Relaxed point defects in BiNb3O16Li12 (R3m)

Each is one defect in a periodic cell, named by the atoms that it adds and removes. Nearby atoms may have rearranged, and its site needn't be the most stable one. Unless it was free, the lattice is the bulk crystal's, which may come from another functional.

One O vacancy (Bi4Li48Nb12O63), relaxed in r2SCAN:
127
Lattice="5.9714 10.3428 0 -17.9142 -10.3428 0 5.9714 3.4476 9.8454" pbc="T T T"
O -11.915 -1.704 0.381
O -10.453 0.828 0.381
O -5.97 -1.711 0.592
O -9.098 -1.642 0.614
O 0.013 3.33 0.593
O -1.504 6.026 0.592
O 1.509 6.024 0.568
O 3.094 8.666 0.593
O -14.838 -6.892 0.669
O -13.393 -4.389 0.669
O -10.506 -4.4 0.674
O -1.214 0.701 0.663
O -7.413 0.956 0.674
O -4.493 0.952 0.674
O -3.071 3.415 0.674
O -11.951 -6.89 0.817
Nb -13.645 -7.852 1.717
Nb -11.966 -4.943 1.717
Li -5.908 -0.08 1.691
Nb -4.264 2.462 1.739
Li -2.885 5.157 1.691
Li 2.882 5.231 1.704
Li -10.224 -2.805 1.77
Li -7.571 -2.524 1.778
Li -4.349 -2.486 1.752
Li -8.654 -0.085 1.77
Li -0.022 5.009 1.752
Li -2.952 -0.127 2.017
Li -1.366 2.621 2.017
Li 1.392 2.748 2.01
Li 4.288 7.764 2.01
Bi 6.16 10.234 2.201
O -13.338 -6.089 2.986
O -10.573 -6.095 2.977
O -11.935 -3.54 2.979
O -8.873 1.763 2.979
O -3.085 1.781 3.023
O -5.98 1.861 2.977
O -8.9 -3.428 3.141
O -7.452 -0.921 3.141
O -4.556 -0.904 3.131
O 0.03 1.759 3.136
O -1.495 4.397 3.131
O 1.452 4.407 3.139
O 2.881 6.882 3.139
O 4.462 9.437 3.136
O -6 -3.431 3.268
Nb -7.695 -4.426 4.181
Li -2.943 -1.656 4.179
Nb -5.986 -1.466 4.181
Li -0.037 3.377 4.179
Nb 1.664 5.934 4.181
Li -1.568 0.905 4.251
Li 1.643 1.263 4.306
Li 5.699 8.289 4.306
Li -10.548 -4.14 4.42
Li -8.86 -1.78 4.354
Li -7.66 0.863 4.42
Li -4.296 0.858 4.444
Li -2.891 3.292 4.444
Bi -5.969 3.446 4.459
Li 2.928 3.415 4.496
Li 4.477 6.099 4.496
O -7.387 -2.63 5.425
O -4.63 -2.626 5.427
O -0.041 5.323 5.427
O -13.458 -7.754 5.509
O -11.956 -5.153 5.509
O -8.879 -5.089 5.47
O -10.535 -2.446 5.495
O -6.004 -0.109 5.47
O -9.12 0.004 5.495
O -4.469 2.58 5.509
O 2.852 5.248 5.468
O -2.925 -0.024 5.62
O -1.442 2.545 5.62
O -0.046 0.027 5.736
O 1.443 2.589 5.658
O 4.45 7.799 5.658
Nb 7.623 9.389 6.597
Li -10.353 -5.964 6.71
Nb -1.729 -0.983 6.674
Li -5.983 1.606 6.71
Li -3.086 1.782 6.666
Li 3.086 1.807 6.722
Nb -0.013 1.989 6.674
Li 5.95 6.767 6.722
Li 4.456 4.323 6.819
Li -9.067 -3.59 6.925
Bi -5.986 -3.439 6.913
Li -7.396 -0.695 6.925
Li -4.576 -0.684 6.892
Li -1.696 4.305 6.892
Li 1.715 4.29 6.926
Li 3.114 6.713 6.926
O -9.088 -1.648 7.862
O -1.389 0.802 7.922
O 1.371 0.802 7.884
O 5.963 8.754 7.884
O -7.491 -4.304 7.973
O -5.989 -1.704 7.973
O -2.895 -1.664 7.963
O -4.466 0.944 8.024
O -0.006 3.339 7.963
O -3.051 3.395 8.024
O 1.493 6.033 7.968
O -10.533 -4.339 8.053
O -7.481 0.949 8.053
O 3.114 3.436 8.135
O 4.553 5.928 8.135
O -5.963 3.443 8.164
Li -7.592 -2.512 9.136
Li -4.364 -2.518 9.147
Li -5.957 -0.019 9.096
Nb -4.291 2.478 9.105
Li -0.001 5.039 9.147
Li -2.962 5.169 9.096
Li 2.902 5.22 9.089
Nb 6.023 5.373 9.198
Nb 10.302 12.783 9.198
Li -3.074 -0.154 9.32
Li -1.404 2.739 9.32
Li 7.626 7.745 9.324
Li 9.049 10.208 9.324
Bi 0 0 9.377
Li 1.471 2.749 9.366
Li 4.326 7.694 9.366
